Relaxed crystal structures

CsNb2S4 (Pnnm), relaxed in r2SCAN+rVV10:
{"group": "Pnnm", "cell": {"a": 5.786, "b": 17.285, "c": 3.444}, "sites": [["Cs", "2a", 0, 0, 0], ["Nb", "4g", 0.0158, 0.2501, 0], ["S", "4g", 0.3501, 0.3382, 0], ["S", "4g", 0.3522, 0.1607, 0]]}

LiZr2S4 (Fd-3m), relaxed in r2SCAN+rVV10:
{"group": "Fd-3m", "origin": 2, "cell": {"a": 10.556}, "sites": [["Li", "8a", 0.125, 0.125, 0.125], ["Zr", "16d", 0.5, 0.5, 0.5], ["S", "32e", 0.2555, 0.2555, 0.2555]]}

Ba2TaS4 (I4/mmm), relaxed in r2SCAN+rVV10:
{"group": "I4/mmm", "cell": {"a": 4.781, "c": 15.737}, "sites": [["Ba", "4e", 0, 0, 0.357], ["Ta", "2a", 0, 0, 0], ["S", "4c", 0, 0.5, 0], ["S", "4e", 0, 0, 0.1613]]}

Ni2RhS4 (Imma), relaxed in r2SCAN+rVV10:
{"group": "Imma", "cell": {"a": 6.688, "b": 6.755, "c": 9.506}, "sites": [["Ni", "4c", 0.25, 0.25, 0.25], ["Ni", "4e", 0, 0.25, 0.6252], ["Rh", "4a", 0, 0, 0], ["S", "8h", 0, 0.0156, 0.2473], ["S", "8i", 0.2413, 0.25, 0.0109]]}

Ni2PdS4 (Imma), relaxed in r2SCAN+rVV10:
{"group": "Imma", "cell": {"a": 6.751, "b": 6.818, "c": 9.627}, "sites": [["Ni", "4c", 0.25, 0.25, 0.25], ["Ni", "4e", 0, 0.25, 0.6262], ["Pd", "4a", 0, 0, 0], ["S", "8h", 0, 0.0176, 0.2485], ["S", "8i", 0.2457, 0.25, 0.0107]]}

InZr2S4 (P2/m), relaxed in r2SCAN+rVV10:
{"group": "P2/m", "cell": {"a": 6.279, "b": 3.613, "c": 7.766, "beta": 92.15}, "sites": [["In", "1a", 0, 0, 0], ["Zr", "1c", 0, 0, 0.5], ["Zr", "1h", 0.5, 0.5, 0.5], ["S", "2m", 0.3242, 0, 0.3055], ["S", "2n", 0.1759, 0.5, 0.6957]]}
